Relaxed structures: amorphous In75Sn15Ga10 oxide

A learned potential made each cell by melting and quenching, and DFT then relaxed it at 0 K.

A cell of the glass, with its volume free (Ga4In30O63Sn6), relaxed in r2SCAN+rVV10:
103
Lattice="10.9395 0 0 0 10.9395 0 0 0 10.9395" pbc="T T T"
O 6.058 5.05 0.213
O 9.115 5.761 0.19
O 9.731 0.614 0.288
Sn 2.295 2.732 0.31
O 7.646 8.206 0.579
In 3.409 9.2 0.598
In 5.618 0.646 0.74
O 6.625 2.469 0.801
O 0.773 6.684 0.877
O 3.656 7.135 0.859
O 3.786 1.623 1.09
O 3.233 4.493 1.158
In 9.515 7.558 1.307
In 10.704 4.844 1.401
In 8.497 1.948 1.542
Sn 10.908 10.5 1.508
O 4.772 9.933 1.93
O 1.31 2.167 2.007
O 1.894 10.228 1.985
O 7.433 10.824 1.994
Sn 2.423 6.194 2.146
In 5.457 4.785 2.341
In 6.48 8.781 2.277
O 9.521 3.562 2.469
O 9.997 9.13 2.71
O 5.892 6.881 2.849
O 10.034 0.731 2.992
In 3.215 1.988 3.086
O 1.069 5.048 3.075
O 9.62 6.497 3.073
O 5.03 2.891 3.267
O 1.906 7.774 3.356
O 3.691 5.512 3.647
O 7.827 1.909 3.736
In 0.059 2.549 3.681
Sn 2.549 9.634 3.802
Sn 8.265 10.898 3.88
O 6.894 4.587 3.954
In 8.845 5.021 4.216
In 10.78 7.831 4.222
O 7.176 9.216 4.218
O 2.023 2.932 4.539
O 3.033 0.486 4.607
In 4.83 6.975 4.65
O 4.203 9.011 4.729
Sn 6.353 2.794 4.77
O 10.439 4.06 5.125
In 1.969 5.004 5.116
O 1.052 9.502 5.207
O 10.707 1.514 5.665
O 5.915 1.121 5.761
O 0.57 6.556 5.808
O 9.508 8.527 5.843
O 8.433 10.872 5.904
O 5.332 3.928 6.123
O 3.25 6.596 6.122
In 4.493 10.613 6.147
O 8.501 5.862 6.168
In 1.847 1.756 6.278
In 7.458 8.726 6.288
O 6.019 7.149 6.416
O 7.933 2.961 6.484
Ga 9.781 2.973 6.453
In 1.842 8.101 6.63
In 10.377 10.402 6.672
O 2.297 3.812 6.963
In 6.82 5.064 7.052
In 9.839 6.992 7.291
O 3.569 1.194 7.433
In 7.285 1.094 7.471
O 3.437 9.21 7.524
O 6.182 10.048 7.458
O 0.914 0.486 7.733
In 4.361 3.183 7.842
In 4.353 7.141 7.844
O 0.295 8.524 7.979
O 10.451 3.335 8.169
O 9.136 0.309 8.41
O 5.083 5.249 8.469
O 8.267 8.044 8.56
In 1.44 4.575 8.67
O 6.171 2.447 8.771
O 10.707 5.907 8.876
In 2.534 10.829 8.912
O 7.762 4.964 8.964
O 2.545 6.42 9.063
Ga 5.668 9.665 9.211
In 10.483 1.616 9.469
O 5.437 7.851 9.537
O 3.178 3.577 9.59
Ga 9.535 4.589 9.611
In 0.863 7.604 9.872
In 8.7 9.75 9.926
In 7.207 6.7 10.103
O 4.317 10.584 10.079
O 6.895 10.679 10.134
O 1.458 1.224 10.221
Ga 6.944 3.45 10.163
O 1.961 9.28 10.172
O 8.847 2.998 10.367
In 4.072 5.503 10.384
O 0.613 3.887 10.622
O 10.369 8.996 10.937

A cell of the glass, with its volume free (Ga4In30O63Sn6), relaxed in r2SCAN+rVV10:
103
Lattice="10.971 0 0 0 10.971 0 0 0 10.971" pbc="T T T"
O 6.873 9.117 0.013
O 2.132 2.385 0.161
O 10.87 4.547 0.311
In 6.127 2.676 0.526
In 3.191 0.616 0.65
O 6.221 6.64 0.612
In 8.843 0.015 0.754
O 3.875 9.319 0.822
In 4.446 5.459 0.858
O 9.954 1.795 1.039
O 7.875 3.975 1.041
Sn 0.016 6.393 1.134
O 1.277 10.864 1.052
O 0.694 8.354 1.415
In 0.712 2.944 1.557
O 7.291 1.236 1.831
In 5.791 8.618 1.754
O 1.89 5.94 1.939
In 7.733 5.857 1.894
O 4.946 3.703 1.953
In 2.635 7.975 2.114
O 9.312 9.906 2.425
O 4.429 6.999 2.5
O 3.695 1.029 2.579
In 8.831 2.771 2.568
O 9.567 6.679 2.562
In 0.424 10.163 2.866
O 10.513 3.966 2.958
O 2.057 3.252 3.209
O 6.992 7.469 3.19
O 5.607 10.111 3.231
Ga 6.841 0.568 3.54
Sn 4.024 2.751 3.509
O 2.251 9.364 3.599
O 7.87 4.568 3.691
O 10.962 1.071 3.783
In 8.79 8.402 3.85
In 2.127 5.302 3.95
In 3.736 10.647 4.173
O 4.164 4.593 4.347
O 8.309 1.756 4.415
O 5.729 1.95 4.39
In 9.815 5.307 4.407
In 5.434 6.663 4.412
O 0.594 6.559 4.459
O 7.842 10.241 4.679
O 10.477 9.431 4.782
In 1.055 2.421 5.063
Sn 9.667 0.351 5.223
O 3.124 1.629 5.175
In 6.969 3.485 5.201
O 3.557 6.944 5.309
O 9.027 6.999 5.514
O 10.163 3.591 5.676
O 1.796 4.268 5.886
O 6.145 5.391 5.93
In 0.59 7.954 5.945
O 4.575 10.364 6.051
O 6.155 8.111 6.217
O 0.325 0.816 6.448
In 3.709 4.988 6.423
In 6.655 10.138 6.397
O 2.196 9.182 6.585
In 4.088 8.294 6.903
O 8.612 0.2 7.007
In 4.199 1.341 7.025
In 7.571 6.638 7.002
O 7.341 3.432 7.19
O 4.571 3.383 7.426
In 10.926 4.476 7.35
O 0.761 6.507 7.578
O 10.706 9.009 7.668
O 6.095 0.676 7.828
Sn 1.295 10.473 7.798
O 3.661 6.403 7.981
In 8.261 1.924 8.224
O 9.216 5.497 8.195
O 2.568 1.009 8.272
Sn 5.97 4.204 8.612
O 8.099 8.237 8.551
O 1.616 4.154 8.718
In 9.273 10.095 8.726
O 10.082 2.927 8.804
O 6.547 6.106 8.788
O 4.799 9.054 8.832
In 10.057 7.283 8.916
Sn 2.078 6.027 9.127
O 0.151 0.255 9.306
In 1.066 2.207 9.385
O 1.993 9.292 9.539
O 7.299 3.111 9.706
In 6.028 10.585 9.683
O 8.026 0.431 9.805
Ga 7.248 7.365 10.122
Ga 3.599 8.56 10.11
In 9.071 4.329 10.193
O 0.635 6.906 10.218
O 4.882 4.114 10.285
O 3.278 6.79 10.635
O 9.835 9.275 10.575
O 5.017 1.023 10.756
O 8.847 6.473 10.803
Ga 0.653 9.609 10.818

A cell of the glass, with its volume free (Ga4In30O63Sn6), relaxed in r2SCAN+rVV10:
103
Lattice="11.0178 0 0 0 11.0178 0 0 0 11.0178" pbc="T T T"
O 7.974 7.759 0.026
In 3.826 1.592 0.054
O 4.843 6.673 0.211
O 7.569 4.387 0.253
O 8.079 1.036 0.508
O 5.139 3.408 0.477
O 10.371 6.224 0.521
In 10.011 8.357 0.479
O 10.266 10.565 0.528
O 1.752 1.679 0.799
O 3.025 9.92 0.776
O 10.758 3.323 1.105
O 2.438 7.481 1.422
O 5.713 8.923 1.384
In 9.154 4.543 1.525
In 1.145 5.839 1.659
Ga 8.889 10.988 1.775
O 3.168 4.833 1.939
O 4.481 1.075 2.004
In 7.336 7.624 2.08
O 0.191 8.514 2.208
In 4.165 6.792 2.305
O 8.701 9.246 2.329
In 5.969 3.841 2.358
Sn 2.069 9.163 2.536
In 0.454 1.962 2.571
O 8.839 6.208 2.737
O 6.029 5.997 2.845
In 5.453 10.372 2.845
O 7.908 3.342 2.874
O 1.677 0.09 2.957
O 9.84 0.773 3.094
Ga 3.165 1.159 3.33
O 3.924 8.936 3.373
O 0.763 5.488 3.669
O 2.05 2.547 3.902
O 6.757 8.49 4.003
In 10.226 8.945 3.989
O 6.913 0.362 4.096
O 4.95 3.247 4.093
O 10.326 3.212 4.111
In 3.13 4.378 4.096
In 8.615 1.904 4.343
O 3.52 6.442 4.279
In 9.553 5.257 4.441
O 1.444 8.802 4.517
O 4.217 0.269 4.566
In 5.822 6.775 4.897
O 10.277 7.193 5.218
O 9.138 10.231 5.247
In 1.482 6.712 5.314
In 5.623 1.606 5.435
In 3.444 9.38 5.434
O 7.681 5.818 5.644
Sn 7.117 9.659 5.605
In 0.581 3.106 5.774
O 7.602 2.72 5.991
O 2.069 4.633 5.998
O 5.326 8.525 6.174
O 4.905 5.568 6.299
O 9.988 4.547 6.516
O 10.056 1.655 6.6
In 6.404 4.298 6.725
O 2.675 7.815 6.725
O 6.472 0.101 6.811
In 9.144 6.786 6.938
O 3.404 10.688 7.04
O 4.943 2.696 7.069
O 8.172 8.692 7.069
O 1.809 2.198 7.167
In 9.734 10.647 7.206
O 0.752 10.147 7.521
In 3.226 3.713 7.642
Sn 9.114 3.114 7.713
O 0.434 6.866 7.765
In 4.469 7.061 7.772
Ga 1.974 0.541 7.859
In 4.977 0.064 8.308
Sn 1.517 8.434 8.324
O 7.474 4.159 8.502
O 6.368 7.045 8.591
O 3.942 5.277 8.759
O 8.423 1.782 9.021
O 9.063 6.619 8.961
O 10.552 3.817 9.107
In 7.488 8.758 9.123
O 9.055 10.134 9.102
O 3.274 8.132 9.242
O 2.833 0.238 9.49
In 10.933 5.846 9.512
O 0.146 1.177 9.639
O 5.612 9.557 9.587
O 2.816 3.005 9.722
O 5.428 1.356 9.792
In 7.338 5.869 9.903
Ga 9.384 0.627 10.145
O 0.631 8.73 10.112
In 6.947 2.578 10.325
Sn 0.879 2.961 10.401
O 1.516 5.011 10.689
In 3.69 4.871 10.765
In 1.268 10.708 10.817
Sn 4.351 8.641 10.869

A cell of the glass, with its volume free (Ga4In30O63Sn6), relaxed in r2SCAN+rVV10:
103
Lattice="11.0751 0 0 0 11.0751 0 0 0 11.0751" pbc="T T T"
In 4.569 6.047 0.017
O 2.586 6.744 0.135
In 7.336 8.454 0.322
O 5.165 8.251 0.403
O 10.026 2.441 0.711
O 4.192 3.865 0.91
O 7.081 1.944 1.114
O 2.082 9.363 1.141
Sn 8.911 0.844 1.331
In 10.763 9.258 1.338
O 8.651 9.83 1.265
O 0.15 7.22 1.512
In 2.134 0.349 1.593
In 0.211 3.839 1.622
O 9.572 5.056 1.57
In 6.303 3.905 1.666
O 5.428 5.869 1.919
Ga 1.871 6.699 1.853
O 4.212 11.024 1.857
O 10.817 0.178 1.971
O 8.032 7.333 2.08
In 4.166 8.95 2.115
O 1.636 2.275 2.468
O 1.691 5.019 2.548
Ga 9.797 6.658 2.61
In 5.78 0.868 2.754
In 3.215 3.613 2.793
O 7.789 0.341 3.091
O 3.046 7.451 3.093
O 5.174 2.821 3.238
Sn 6.504 6.671 3.405
O 10.126 8.559 3.378
O 5.914 8.699 3.383
O 7.205 4.674 3.468
In 8.114 9.227 3.509
O 9.605 2.275 3.677
O 1.819 10.607 3.672
In 0.327 1.253 3.858
O 10.331 5.666 4.091
In 8.966 4.105 4.326
In 0.558 9.189 4.624
O 5.069 0.335 4.691
O 7.927 7.294 4.692
O 3.323 4.208 4.807
O 5.358 5.996 4.931
In 3.262 6.33 4.911
In 8.408 0.982 5.086
In 5.604 3.873 5.06
O 10.302 10.91 5.059
In 2.995 0.175 5.314
O 1.54 1.759 5.438
O 7.682 10.093 5.393
O 1.428 7.437 5.474
O 7.38 2.81 5.576
O 3.837 9.31 5.843
Sn 5.773 9.923 5.898
In 10.975 5.894 6.074
O 9.683 4.179 6.3
O 1.355 9.943 6.52
In 2.478 3.174 6.624
In 7.681 7.055 6.707
O 4.726 3.456 7.005
O 1.484 5.004 6.98
O 3.698 6.746 6.978
O 3.522 1.113 7.091
O 9.706 7.153 7.123
Sn 2.515 8.363 7.103
In 10.647 10.988 7.137
O 8.964 1.303 7.184
O 6.215 8.421 7.203
O 7.083 5.116 7.275
Sn 8.271 3.35 7.44
O 6.073 0.131 7.462
Ga 5.18 1.753 7.924
In 5.024 5.385 7.929
O 9.365 9.605 8.089
O 1.268 7.598 8.488
O 6.852 2.449 8.629
O 1.804 2.852 8.604
In 7.865 10.994 8.621
O 0.469 0.5 8.826
In 2.557 0.57 8.883
O 3.285 9.434 8.856
Sn 10.129 7.908 8.976
In 1.475 5.252 9.091
In 5.301 8.739 9.131
O 9.246 3.478 9.284
O 3.582 4.905 9.429
O 5.616 6.706 9.405
O 4.363 1.545 9.573
O 10.677 6.013 9.562
In 0.008 2.234 9.903
O 6.774 9.849 9.947
O 8.481 7.318 10.072
O 8.658 0.942 10.298
Ga 7.704 2.59 10.327
In 1.963 8.525 10.312
In 3.13 3.031 10.408
O 11.026 9.062 10.363
In 9.03 5.321 10.613
O 1.112 3.952 10.812
O 1.946 1.248 10.852
O 7.182 4.326 10.884

A cell of the glass, with its volume free (Ga4In30O63Sn6), relaxed in r2SCAN+rVV10:
103
Lattice="11.0179 0 0 0 11.0179 0 0 0 11.0179" pbc="T T T"
In 5.338 2.924 0.085
O 10.238 1.179 0.334
O 6.634 6.572 0.443
In 8.658 2.52 0.533
Ga 10.889 6.161 0.457
In 2.052 8.585 0.522
In 3.188 0.518 0.595
O 7.041 4 0.802
O 1.393 4.883 0.828
O 3.817 7.193 1.092
O 6.176 9.78 1.247
In 7.66 8.176 1.297
O 9.852 4.029 1.484
O 4.875 1.507 1.578
In 9.578 10.711 1.569
O 4.321 4.434 1.697
O 9.5 6.675 1.747
O 3.18 9.836 1.761
O 1.237 7.178 2.031
O 1.928 1.569 2.232
In 6.149 5.342 2.216
Sn 2.738 5.824 2.228
O 8.226 1.146 2.283
In 0.532 3.307 2.519
O 0.325 10.038 2.483
In 4.611 8.585 2.572
In 6.272 0.393 2.729
In 3.627 2.731 2.816
O 6.414 7.336 2.917
O 8.72 9.141 2.934
Ga 9.327 5.158 2.966
In 10.631 8.099 3.003
O 10.539 1.723 3.51
O 2.328 4.207 3.481
O 3.637 6.935 3.693
Sn 1.107 0.401 3.808
O 11.017 5.093 3.762
O 5.55 9.824 3.999
O 8.573 3.841 4.1
Ga 8.742 1.941 4.164
O 5.962 4.586 4.188
O 4.364 1.544 4.253
O 6.913 1.557 4.394
O 8.887 6.528 4.403
In 7.47 8.282 4.493
O 2.426 10.079 4.717
O 0.214 7.87 4.958
O 1.715 1.824 5.203
In 4.59 6.037 5.211
Sn 5.623 2.701 5.377
Sn 10.769 6.004 5.522
O 10.95 10.608 5.452
In 4.328 10.765 5.479
In 7.762 5.12 5.663
O 6.463 6.863 5.826
Ga 1.119 9.239 5.822
O 4.18 4.08 5.939
O 8.996 1.308 5.988
In 2.086 3.735 6.029
O 7.31 9.483 6.13
O 1.618 5.809 6.205
In 0.13 1.43 6.594
O 0.099 3.509 6.741
O 5.009 1.336 6.778
O 6.836 3.598 6.769
O 9.43 5.625 6.953
Sn 8.779 10.55 7.035
O 4.323 9.465 7.075
O 4.168 6.613 7.222
In 5.988 8.201 7.425
O 1.46 8.743 7.521
O 9.407 8.752 7.642
O 1.972 0.754 8.041
In 4.83 4.719 8.031
In 2.237 6.876 7.989
O 2.866 3.605 8.083
O 10.144 0.546 8.219
O 7.348 0.143 8.308
In 7.341 2.179 8.381
In 3.813 1.731 8.459
In 10.386 4.434 8.504
In 2.922 9.899 8.628
O 6.335 6.024 8.713
O 5.502 2.997 9.028
O 1.061 5.638 9.15
O 8.624 3.518 9.387
O 6.139 8.614 9.443
In 9.771 8.286 9.517
O 3.089 8.053 9.646
In 0.468 0.986 9.714
O 0.494 3.074 9.738
O 4.388 0.106 9.792
Sn 2.183 4.144 9.996
O 3.927 5.201 9.964
O 9.569 6.1 10.001
In 7.655 5.297 10.105
In 4.902 7.071 10.249
In 6.48 10.524 10.198
O 1.702 10.485 10.484
O 7.016 1.506 10.637
O 3.204 2.485 10.663
O 0.255 7.893 10.811
O 8.713 9.44 10.988

A cell of the glass, with its volume free (Ga4In30O63Sn6), relaxed in r2SCAN+rVV10:
103
Lattice="11.0296 0 0 0 11.0296 0 0 0 11.0296" pbc="T T T"
O 5.333 1.446 0.291
O 8.044 5.95 0.344
O 2.527 11.01 0.412
Ga 3.969 4.011 0.668
O 2.871 5.615 0.779
O 7.963 0.102 0.851
In 1.73 1.948 0.902
Ga 0.994 5.484 1.037
O 5.088 10.146 1.422
In 9.425 1.701 1.469
O 0.413 3.737 1.464
O 10.818 6.847 1.458
O 7.149 8.157 1.472
In 8.953 9.432 1.677
O 3.895 7.873 1.786
Sn 6.351 0.678 1.871
Sn 6.9 6.034 1.924
O 3.039 3.145 2.031
O 5.223 4.822 2.072
O 10.362 10.873 2.116
In 2.926 9.881 2.153
O 7.617 2.055 2.737
Ga 5.577 8.778 2.675
O 1.948 0.742 2.895
O 1.594 5.709 3.072
In 3.683 5.988 3.107
O 7.755 4.783 3.194
O 1.369 9.008 3.228
O 5.119 1.477 3.3
O 10.302 2.269 3.402
Sn 0.389 3.961 3.443
Sn 0.152 7.321 3.386
O 5.905 7.059 3.464
O 9.412 8.335 3.471
O 6.832 10.108 3.5
In 3.162 2.14 3.823
In 6.095 3.444 3.78
O 4.185 9.674 3.905
In 0.29 10.918 3.917
O 10.371 5.512 4.096
O 4.104 4.073 4.507
In 8.638 1.692 4.6
O 1.402 3.127 4.934
O 3.633 6.907 5.05
In 8.169 9.224 4.981
O 9.476 10.909 5.027
In 5.328 0.14 5.079
In 8.589 5.337 5.074
In 2.628 8.812 5.143
O 0.753 7.765 5.306
O 6.724 1.893 5.463
O 6.604 4.693 5.57
In 5.621 6.554 5.57
O 7.665 7.244 5.735
O 3.757 1.454 5.754
O 1.267 10.569 5.776
O 9.165 3.28 5.929
In 3.307 3.559 6.404
O 6.524 10.011 6.374
In 0.106 3.196 6.723
O 3.715 9.718 6.663
O 9.743 5.88 6.81
In 0.678 6.582 6.922
In 7.132 3.277 7.047
O 9.029 9.069 7.034
O 1.621 4.832 7.099
In 10.953 9.921 7.277
In 2.719 0.458 7.395
Ga 8.695 7.279 7.384
O 1.899 2.429 7.636
O 5.584 6.964 7.621
O 4.915 3.741 7.757
O 9.687 0.518 7.891
In 5.135 8.997 7.919
In 7.773 10.754 7.909
O 0.371 8.05 8.265
O 7.336 1.744 8.521
O 4.489 0.619 8.637
O 7.285 4.764 8.551
O 10.454 3.572 8.666
O 1.265 10.715 8.664
Sn 5.319 5.438 8.968
In 1.718 4.251 9.167
O 3.29 5.906 9.189
O 8.829 7.001 9.201
O 6.748 9.501 9.232
In 9.64 1.809 9.442
In 5.485 2.293 9.424
O 3.972 8.919 9.654
In 8.958 4.787 9.886
In 10.809 7.474 10.23
O 0.303 5.449 10.254
O 2.77 3.052 10.443
In 7.319 7.861 10.403
O 5.355 4.07 10.471
O 5.494 6.788 10.539
In 4.409 10.728 10.508
In 0.742 10.247 10.592
Sn 3.449 7.333 10.773
O 9.866 9.23 10.78
O 11.022 1.223 10.949
O 8.764 2.945 10.919
O 1.642 8.269 10.984
